Relaxed structures from a DFT study of S substituting for Rh at the Σ5 (310)[001] symmetric tilt grain boundary in CsCl-type RhAl

They can include metastable forms and reference structures, such as a clean host or a free molecule. Learned potentials proposed many of the starting structures, and made any amorphous part.

A periodic cell (Al78Rh77S), relaxed in r2SCAN with the first 24 atoms held:
156
Lattice="8.9356 0 0 0 9.419 0 0 0 25.4271" pbc="T T T"
Rh 0 4.357 0
Rh 2.979 4.357 0
Rh 5.957 4.357 0
Al 1.489 8.92 0
Al 4.468 8.92 0
Al 7.446 8.92 0
Rh 0 1.324 1.293
Rh 2.979 1.324 1.293
Rh 5.957 1.324 1.293
Al 1.489 6.071 1.302
Al 4.468 6.071 1.302
Al 7.446 6.071 1.302
Al 1.489 3.238 1.938
Al 4.468 3.238 1.938
Al 7.446 3.238 1.938
Al 1.489 3.238 23.49
Al 4.468 3.238 23.49
Al 7.446 3.238 23.49
Rh 0 1.324 24.134
Rh 2.979 1.324 24.134
Rh 5.957 1.324 24.134
Al 1.489 6.071 24.125
Al 4.468 6.071 24.125
Al 7.446 6.071 24.125
Rh 0.001 7.96 2.067
Rh 2.979 7.96 2.067
Rh 5.958 7.96 2.066
Al 1.489 0.444 3.042
Al 4.467 0.443 3.042
Al 7.447 0.444 3.042
Rh 2.978 5.103 3.05
Rh 5.957 5.102 3.046
Rh 0 5.105 3.05
Rh 0 2.349 4
Rh 2.979 2.351 4.008
Rh 5.956 2.351 4.004
Al 1.489 7.057 3.954
Al 4.468 7.057 3.952
Al 7.446 7.057 3.952
Al 1.489 4.199 4.929
Al 4.467 4.201 4.931
Al 7.447 4.199 4.926
Rh -0.001 8.933 4.933
Rh 2.978 8.932 4.931
Rh 5.957 8.934 4.929
Al 1.489 1.414 5.848
Al 4.469 1.416 5.846
Al 7.445 1.416 5.844
Rh 2.979 6.112 5.842
Rh 5.957 6.106 5.835
Rh 8.934 6.113 5.843
Rh 2.982 3.298 6.833
Rh 5.956 3.296 6.824
Rh 8.933 3.288 6.808
Al 1.489 8.001 6.805
Al 4.477 7.999 6.799
Al 7.435 8 6.798
Rh 2.983 0.478 7.718
Rh 5.958 0.478 7.726
Rh 8.929 0.482 7.727
Al 1.489 5.19 7.714
Al 4.47 5.203 7.739
Al 7.444 5.197 7.731
Al 4.477 2.346 8.714
Al 1.483 2.353 8.714
Al 7.444 2.351 8.72
Rh 2.988 7.074 8.656
Rh 5.956 7.058 8.658
Rh 8.919 7.079 8.652
Rh 2.994 4.297 9.633
Rh 5.954 4.296 9.62
Rh 8.93 4.288 9.595
Al 1.483 9.019 9.588
Al 4.491 8.96 9.622
Al 7.424 8.981 9.619
Al 1.476 6.12 10.444
Rh 2.996 1.429 10.584
Rh 5.951 1.435 10.614
Rh 8.919 1.482 10.646
Al 7.44 6.148 10.737
Al 4.489 6.158 10.75
Al 1.506 3.317 11.39
Al 4.499 3.312 11.405
Al 7.428 3.373 11.412
Rh 0.023 8.126 11.364
Rh 2.939 8.112 11.378
Rh 5.968 8.066 11.408
Al 4.462 0.469 12.714
Al 7.456 0.482 12.713
Al 1.502 0.638 12.714
Rh 3.018 4.844 12.712
Rh 6.008 5.081 12.718
S 1.425 6.776 12.718
Al 1.508 3.319 14.04
Al 4.501 3.315 14.025
Al 7.433 3.379 14.018
Rh 2.94 8.116 14.048
Rh 5.972 8.07 14.02
Rh 0.026 8.133 14.063
Al 4.492 6.162 14.677
Al 7.443 6.152 14.692
Rh 2.999 1.432 14.845
Rh 5.955 1.438 14.815
Rh 8.922 1.485 14.784
Al 1.478 6.123 14.987
Rh 2.995 4.299 15.796
Rh 5.955 4.298 15.809
Rh 8.933 4.29 15.834
Al 1.487 9.021 15.841
Al 4.493 8.963 15.805
Al 7.426 8.984 15.811
Al 4.479 2.349 16.715
Al 1.485 2.356 16.715
Al 7.446 2.354 16.709
Rh 2.99 7.077 16.772
Rh 5.959 7.061 16.77
Rh 8.921 7.083 16.777
Rh 2.985 0.48 17.711
Rh 5.959 0.481 17.703
Rh 8.93 0.483 17.701
Al 1.49 5.193 17.715
Al 4.472 5.205 17.689
Al 7.447 5.199 17.697
Rh -0.001 3.29 18.62
Rh 2.984 3.3 18.595
Rh 5.958 3.298 18.603
Al 1.49 8.003 18.623
Al 4.478 8 18.629
Al 7.436 8.001 18.63
Al 1.489 1.416 19.581
Al 4.47 1.418 19.582
Al 7.446 1.417 19.584
Rh -0.001 6.114 19.586
Rh 2.981 6.113 19.586
Rh 5.958 6.108 19.594
Al 1.49 4.2 20.499
Al 4.468 4.202 20.497
Al 7.448 4.2 20.502
Rh 0 8.934 20.495
Rh 2.979 8.933 20.497
Rh 5.957 8.935 20.498
Rh 0 2.349 21.428
Rh 2.979 2.352 21.419
Rh 5.956 2.352 21.423
Al 1.489 7.058 21.473
Al 4.468 7.057 21.476
Al 7.446 7.058 21.475
Al 1.489 0.445 22.385
Al 4.467 0.445 22.386
Al 7.447 0.445 22.386
Rh 0 5.106 22.378
Rh 2.978 5.104 22.379
Rh 5.957 5.102 22.382
Rh 2.977 7.96 23.36
Rh 5.956 7.96 23.361
Rh 8.934 7.96 23.36

A slab (Al78Rh77S), relaxed in r2SCAN with the first 24 atoms held:
156
Lattice="8.9356 0 0 0 9.419 0 0 0 38.47" pbc="T T F"
Al 1.491 3.22 15.878
Al 4.47 3.22 15.878
Al 7.448 3.22 15.878
Rh 0.002 1.298 16.538
Rh 2.98 1.298 16.538
Rh 5.959 1.298 16.538
Al 1.491 6.065 16.52
Al 4.47 6.065 16.52
Al 7.448 6.065 16.52
Rh 0.002 4.334 17.822
Rh 2.98 4.334 17.822
Rh 5.959 4.334 17.822
Al 1.491 8.882 17.813
Al 4.47 8.882 17.813
Al 7.448 8.882 17.813
Rh 0.002 1.294 19.109
Rh 2.98 1.294 19.109
Rh 5.959 1.294 19.109
Al 1.491 6.041 19.126
Al 4.47 6.041 19.126
Al 7.448 6.041 19.126
Al 1.491 3.213 19.758
Al 4.47 3.213 19.758
Al 7.448 3.213 19.758
Al 1.492 3.184 6.508
Al 4.47 3.184 6.508
Al 7.449 3.184 6.508
Rh 0.002 1.374 7.343
Rh 2.981 1.374 7.343
Rh 5.959 1.374 7.343
Al 1.491 8.889 8.114
Al 4.469 8.889 8.114
Al 7.448 8.889 8.114
Rh 0.003 4.237 8.2
Rh 2.981 4.237 8.2
Rh 5.96 4.237 8.2
Al 1.491 2.373 9.123
Al 4.47 2.373 9.123
Al 7.448 2.373 9.123
Rh 0.001 7.11 9.135
Rh 2.979 7.11 9.135
Rh 5.958 7.11 9.135
Al 1.491 5.227 9.983
Al 4.47 5.227 9.983
Al 7.448 5.227 9.983
Rh 0.002 0.483 10.09
Rh 2.98 0.483 10.09
Rh 5.959 0.483 10.09
Al 1.491 7.981 10.947
Al 4.469 7.981 10.947
Al 7.448 7.981 10.947
Rh 0.002 3.31 11.011
Rh 2.981 3.31 11.011
Rh 5.959 3.31 11.011
Al 1.491 1.412 11.94
Al 4.469 1.412 11.94
Al 7.448 1.412 11.94
Rh 0.002 6.096 11.978
Rh 2.98 6.096 11.978
Rh 5.959 6.096 11.978
Al 1.491 4.203 12.873
Al 4.47 4.203 12.873
Al 7.448 4.203 12.873
Rh 0.002 8.922 12.863
Rh 2.98 8.922 12.863
Rh 5.959 8.922 12.862
Rh 0.001 2.344 13.82
Rh 2.98 2.344 13.82
Rh 5.958 2.344 13.82
Al 1.491 7.047 13.834
Al 4.47 7.047 13.834
Al 7.448 7.047 13.834
Al 1.491 0.436 14.751
Al 4.47 0.436 14.751
Al 7.448 0.436 14.751
Rh 0.002 5.09 14.783
Rh 2.98 5.09 14.783
Rh 5.959 5.09 14.783
Rh 0.002 7.951 15.736
Rh 2.98 7.951 15.737
Rh 5.959 7.951 15.736
Rh 0.001 7.935 19.903
Rh 2.98 7.935 19.904
Rh 5.958 7.935 19.905
Al 1.491 0.422 20.875
Al 4.47 0.422 20.874
Al 7.448 0.422 20.874
Rh 0.002 5.076 20.88
Rh 2.981 5.08 20.887
Rh 5.958 5.079 20.887
Rh 0.001 2.322 21.839
Rh 2.98 2.323 21.838
Rh 5.959 2.323 21.838
Al 1.491 7.029 21.794
Al 4.47 7.029 21.797
Al 7.448 7.028 21.794
Al 1.492 4.175 22.77
Al 4.47 4.176 22.773
Al 7.448 4.175 22.77
Rh 0.002 8.911 22.785
Rh 2.981 8.911 22.783
Rh 5.96 8.911 22.784
Al 1.49 1.392 23.693
Al 4.471 1.392 23.691
Al 7.448 1.392 23.692
Rh 0.002 6.08 23.682
Rh 2.981 6.086 23.699
Rh 5.959 6.087 23.701
Al 1.491 7.977 24.647
Al 7.449 7.977 24.649
Rh 0.001 3.263 24.665
Rh 2.98 3.263 24.661
Rh 5.961 3.263 24.662
Al 4.471 7.979 24.652
Rh 2.981 0.464 25.594
Rh 5.963 0.461 25.601
Rh 8.934 0.462 25.61
Al 1.49 5.152 25.595
Al 4.471 5.155 25.599
Al 7.449 5.153 25.597
Rh -0.001 7.039 26.497
Rh 2.982 7.051 26.518
Rh 5.962 7.056 26.532
Al 1.48 2.336 26.579
Al 4.478 2.338 26.571
Al 7.449 2.331 26.587
Rh 2.979 4.208 27.446
Rh 5.963 4.21 27.453
Rh 8.932 4.203 27.466
Al 1.489 8.971 27.465
Al 4.479 8.976 27.478
Al 7.449 8.967 27.499
Al 1.482 6.097 28.4
Al 4.482 6.1 28.412
Al 7.448 6.125 28.42
Rh 2.98 1.463 28.483
Rh 5.964 1.457 28.526
Rh 8.929 1.448 28.569
Rh 0.03 8.042 29.293
Rh 2.984 8.01 29.255
Rh 5.951 8.041 29.326
Al 1.467 3.347 29.495
Al 4.488 3.345 29.48
Al 7.45 3.348 29.505
Rh 2.98 5.205 30.176
Rh 5.973 5.247 30.208
Rh 8.918 5.278 30.215
Al 1.522 0.394 30.28
Al 4.415 0.457 30.295
Al 7.441 0.392 30.38
Al 4.435 6.898 31.236
Al 1.509 6.951 31.167
Al 7.455 7.055 31.25
Rh 2.915 8.764 31.947
Rh 5.687 8.808 32.038
S 7.933 9.068 32.544
